Relaxed crystal structures

Al2Se3 (Cc), relaxed in HSE06:
{"group": "Cc", "cell": {"a": 6.732, "b": 11.866, "c": 6.68, "beta": 108.42}, "sites": [["Al", "4a", 0, 0.0851, 0], ["Al", "4a", 0.0333, 0.2512, 0.5029], ["Se", "4a", 0.1385, 0.4114, 0.3647], ["Se", "4a", 0.1492, 0.2513, 0.8869], ["Se", "4a", 0.1537, 0.0784, 0.3822]]}

Al2Se3 (Imm2), relaxed in HSE06:
{"group": "Imm2", "cell": {"a": 3.85, "b": 11.677, "c": 5.662}, "sites": [["Al", "4d", 0, 0.34, 0], ["Se", "2b", 0, 0.5, 0.2413], ["Se", "4d", 0, 0.1659, 0.2362]]}

Ga2S3 (Cc), relaxed in HSE06:
{"group": "Cc", "cell": {"a": 6.447, "b": 11.34, "c": 6.39, "beta": 108.59}, "sites": [["Ga", "4a", 0, 0.0842, 0], ["Ga", "4a", 0.0337, 0.2528, 0.5042], ["S", "4a", 0.1399, 0.4112, 0.365], ["S", "4a", 0.1512, 0.2493, 0.8869], ["S", "4a", 0.1499, 0.0793, 0.3817]]}

Al2Te3 (Cc), relaxed in HSE06:
{"group": "Cc", "cell": {"a": 7.306, "b": 12.876, "c": 7.263, "beta": 108.41}, "sites": [["Al", "4a", 0, 0.0858, 0], ["Al", "4a", 0.0309, 0.25, 0.5025], ["Te", "4a", 0.1334, 0.4137, 0.3619], ["Te", "4a", 0.144, 0.2563, 0.8886], ["Te", "4a", 0.1601, 0.0777, 0.384]]}

Al2Te3 (Cmc21), relaxed in HSE06:
{"group": "Cmc2_1", "cell": {"a": 12.715, "b": 7.409, "c": 6.959}, "sites": [["Al", "8b", 0.3388, 0.3365, 0], ["Te", "8b", 0.3375, 0.3221, 0.3839], ["Te", "4a", 0, 0.3262, 0.3651]]}

Al2Te3 (P42/mnm), relaxed in r2SCAN:
{"group": "P4_2/mnm", "cell": {"a": 7.315, "c": 12.727}, "sites": [["Al", "8j", 0.1689, 0.1689, 0.3375], ["Te", "8j", 0.3028, 0.3028, 0.1598], ["Te", "4g", 0.1858, 0.8142, 0]]}

Al2Te3 (Cc), relaxed in r2SCAN:
{"group": "Cc", "cell": {"a": 12.852, "b": 7.328, "c": 13.879, "beta": 89.99}, "sites": [["Al", "4a", 0.3333, -0.0072, 0], ["Al", "4a", 0.6709, 0.0231, 0.0007], ["Al", "4a", 0.4985, 0.1695, 0.2493], ["Al", "4a", 0.8348, 0.1517, 0.2508], ["Te", "4a", -0.0022, -0.0043, 0.1825], ["Te", "4a", 0.3264, -0.0014, 0.1921], ["Te", "4a", 0.6637, -0.0223, 0.1916], ["Te", "4a", 0.1691, 0.155, 0.4316], ["Te", "4a", 0.5065, 0.1712, 0.4424], ["Te", "4a", 0.8407, 0.158, 0.4439]]}

Al2Te3 (P31), relaxed in HSE06:
{"group": "P3_1", "cell": {"a": 7.367, "c": 10.325}, "sites": [["Al", "3a", 0.4147, 0.877, 0.0026], ["Al", "3a", 0.7851, 0.556, 0], ["Te", "3a", 0.1186, 0.2177, 0.2383], ["Te", "3a", 0.4647, 0.891, 0.2592], ["Te", "3a", 0.792, 0.5675, 0.2579]]}

Al2Te3 (P61), relaxed in r2SCAN:
{"group": "P6_1", "cell": {"a": 7.459, "c": 20.144}, "sites": [["Al", "6a", 0.0031, 0.3415, 0], ["Al", "6a", 0.6914, 0.6934, 0.9629], ["Te", "6a", 0.3387, 0.0504, 0.1536], ["Te", "6a", 0.0136, 0.339, 0.1314], ["Te", "6a", 0.6415, 0.6788, 0.1126]]}
